Relaxed crystal structures

SrSeO3 (P21/m), relaxed in r2SCAN+rVV10:
{"group": "P2_1/m", "cell": {"a": 4.449, "b": 5.437, "c": 6.47, "beta": 106.85}, "sites": [["Sr", "2e", 0.1579, 0.25, 0.2987], ["Se", "2e", 0.4314, 0.25, 0.8434], ["O", "2e", 0.8274, 0.25, 0.8878], ["O", "4f", 0.3202, 0.0088, 0.6707]]}

Li2Sr2C6Se3 (P-3m1), relaxed in r2SCAN+rVV10:
{"group": "P-3m1", "cell": {"a": 4.261, "c": 14.89}, "sites": [["C", "6g", 0.333, 0, 0], ["Li", "2c", 0, 0, 0.2007], ["Se", "2d", "1/3", "2/3", 0.2481], ["Sr", "2d", "2/3", "1/3", 0.3756], ["Se", "1b", 0, 0, 0.5]]}

SrInC6Se2 (P3), relaxed in r2SCAN+rVV10:
{"group": "P3", "cell": {"a": 4.255, "c": 23.13}, "sites": [["C", "1a", 0, 0, 0], ["C", "1b", "1/3", "2/3", -0.0004], ["C", "1c", "2/3", "1/3", -0.0004], ["C", "3d", 0.3332, 0, -0.0003], ["C", "1a", 0, 0, 0.1446], ["C", "1b", "1/3", "2/3", 0.1449], ["C", "1c", "2/3", "1/3", 0.1449], ["C", "3d", 0.6667, 0, 0.1448], ["In", "1a", 0, 0, 0.3036], ["Se", "1b", "1/3", "2/3", 0.378], ["Sr", "1c", "2/3", "1/3", 0.4585], ["Se", "1a", 0, 0, 0.5385], ["Sr", "1b", "1/3", "2/3", 0.619], ["Se", "1c", "2/3", "1/3", 0.6937], ["In", "1c", "2/3", "1/3", 0.801], ["Se", "1a", 0, 0, 0.8488]]}

Sr3C6Se2Cl2 (P-3m1), relaxed in r2SCAN+rVV10:
{"group": "P-3m1", "cell": {"a": 4.281, "c": 16.939}, "sites": [["C", "6g", 0.3335, 0, 0], ["Cl", "2c", 0, 0, 0.196], ["Sr", "2d", "1/3", "2/3", 0.2817], ["Se", "2d", "2/3", "1/3", 0.3911], ["Sr", "1b", 0, 0, 0.5]]}

Sr3C6Se2I2 (P-3m1), relaxed in r2SCAN+rVV10:
{"group": "P-3m1", "cell": {"a": 4.298, "c": 18.609}, "sites": [["C", "6g", 0.3335, 0, 0], ["I", "2c", 0, 0, 0.1929], ["Sr", "2d", "1/3", "2/3", 0.3021], ["Se", "2d", "2/3", "1/3", 0.4011], ["Sr", "1b", 0, 0, 0.5]]}

Sr2Sb2C6Se5 (R-3m), relaxed in r2SCAN+rVV10:
{"group": "R-3m", "cell": {"a": 4.239, "c": 62.377}, "sites": [["C", "18f", 0.3334, 0, 0], ["Se", "6c", 0, 0, 0.0547], ["Sb", "6c", 0, 0, 0.4107], ["Se", "6c", 0, 0, 0.2263], ["Sr", "6c", 0, 0, 0.1369], ["Se", "3b", 0, 0, 0.5]]}

Sr2Ag2C12Se3 (P3), relaxed in r2SCAN+rVV10:
{"group": "P3", "cell": {"a": 4.27, "c": 18.17}, "sites": [["C", "1a", 0, 0, -0.0002], ["C", "1b", "1/3", "2/3", -0.0015], ["C", "1c", "2/3", "1/3", 0], ["C", "3d", 0.3334, 0.0009, -0.0006], ["C", "1a", 0, 0, 0.1838], ["C", "1b", "1/3", "2/3", 0.1825], ["C", "1c", "2/3", "1/3", 0.1829], ["C", "3d", 0.666, -0.0001, 0.1831], ["Ag", "1a", 0, 0, 0.3392], ["Se", "1b", "1/3", "2/3", 0.3812], ["Sr", "1c", "2/3", "1/3", 0.4823], ["Se", "1a", 0, 0, 0.5846], ["Sr", "1b", "1/3", "2/3", 0.6855], ["Se", "1c", "2/3", "1/3", 0.7958], ["Ag", "1b", "1/3", "2/3", 0.8545]]}

Sr4Ag2C6Se5 (P321), relaxed in r2SCAN+rVV10:
{"group": "P321", "cell": {"a": 4.307, "c": 21.813}, "sites": [["C", "1a", 0, 0, 0], ["C", "2d", "1/3", "2/3", 0.001], ["C", "3e", 0.3328, 0, 0], ["Ag", "2d", "1/3", "2/3", 0.1297], ["Se", "2d", "2/3", "1/3", 0.1632], ["Sr", "2c", 0, 0, 0.2475], ["Se", "2d", "1/3", "2/3", 0.3316], ["Sr", "2d", "2/3", "1/3", 0.4158], ["Se", "1b", 0, 0, 0.5]]}

Sr4Ag2C6Se5 (P321), relaxed in r2SCAN:
{"group": "P321", "cell": {"a": 4.316, "c": 22.223}, "sites": [["C", "1a", 0, 0, 0], ["C", "2d", "1/3", "2/3", 0.0007], ["C", "3e", 0.3329, 0, 0], ["Ag", "2d", "1/3", "2/3", 0.1348], ["Se", "2d", "2/3", "1/3", 0.1666], ["Sr", "2c", 0, 0, 0.2503], ["Se", "2d", "1/3", "2/3", 0.3336], ["Sr", "2d", "2/3", "1/3", 0.4168], ["Se", "1b", 0, 0, 0.5]]}

Sr2Ag2C12Se3 (P1), relaxed in r2SCAN+rVV10:
{"group": "P1", "cell": {"a": 4.277, "b": 4.277, "c": 17.973, "alpha": 87.75, "beta": 94.54, "gamma": 120}, "sites": [["C", "1a", 0, 0, 0], ["C", "1a", 0.3338, 0.6659, 0], ["C", "1a", 0.6679, 0.3338, 0], ["C", "1a", 0.3337, -0.0001, -0.0007], ["C", "1a", 0.0007, 0.3333, 0.0005], ["C", "1a", 0.6673, 0.6666, 0.0001], ["C", "1a", 0.0604, -0.0023, 0.1872], ["C", "1a", 0.3933, 0.6643, 0.1861], ["C", "1a", 0.7268, 0.331, 0.1864], ["C", "1a", 0.7261, -0.0024, 0.1865], ["C", "1a", 0.0602, 0.6637, 0.1866], ["C", "1a", 0.394, 0.3316, 0.1866], ["Ag", "1a", 0.1148, -0.0021, 0.3458], ["Se", "1a", 0.4619, 0.6646, 0.3872], ["Sr", "1a", 0.8297, 0.3314, 0.4906], ["Se", "1a", 0.1973, -0.0017, 0.5934], ["Sr", "1a", 0.565, 0.6651, 0.6965], ["Se", "1a", 0.9327, 0.332, 0.7995], ["Ag", "1a", 0.28, -0.0013, 0.8413]]}

Sr4Ag2C6Se5 (P-1), relaxed in r2SCAN+rVV10:
{"group": "P-1", "cell": {"a": 4.308, "b": 4.308, "c": 21.876, "alpha": 91.54, "beta": 91.36, "gamma": 120.02}, "sites": [["C", "2i", 0.1674, 0.0001, 0.0006], ["C", "2i", 0.1667, 0.6662, 0.0001], ["C", "2i", 0.5007, 0.3339, 0.0005], ["Ag", "2i", 0.2399, 0.0687, 0.1307], ["Se", "2i", 0.5817, 0.7445, 0.1637], ["Sr", "2i", 0.9364, 0.4335, 0.2479], ["Se", "2i", 0.2909, 0.1223, 0.3319], ["Sr", "2i", 0.6455, 0.8112, 0.4159], ["Se", "1g", 0, 0.5, 0.5]]}

Sr4Ag2C6Se5 (R32), relaxed in r2SCAN+rVV10:
{"group": "R32", "cell": {"a": 4.308, "c": 65.625}, "sites": [["C", "3a", 0, 0, 0], ["C", "6c", 0, 0, 0.3334], ["C", "9d", 0.3345, 0, 0], ["Ag", "6c", 0, 0, 0.0439], ["Se", "6c", 0, 0, 0.2787], ["Sr", "6c", 0, 0, 0.4161], ["Se", "6c", 0, 0, 0.1107], ["Sr", "6c", 0, 0, 0.1947], ["Se", "3b", 0, 0, 0.5]]}
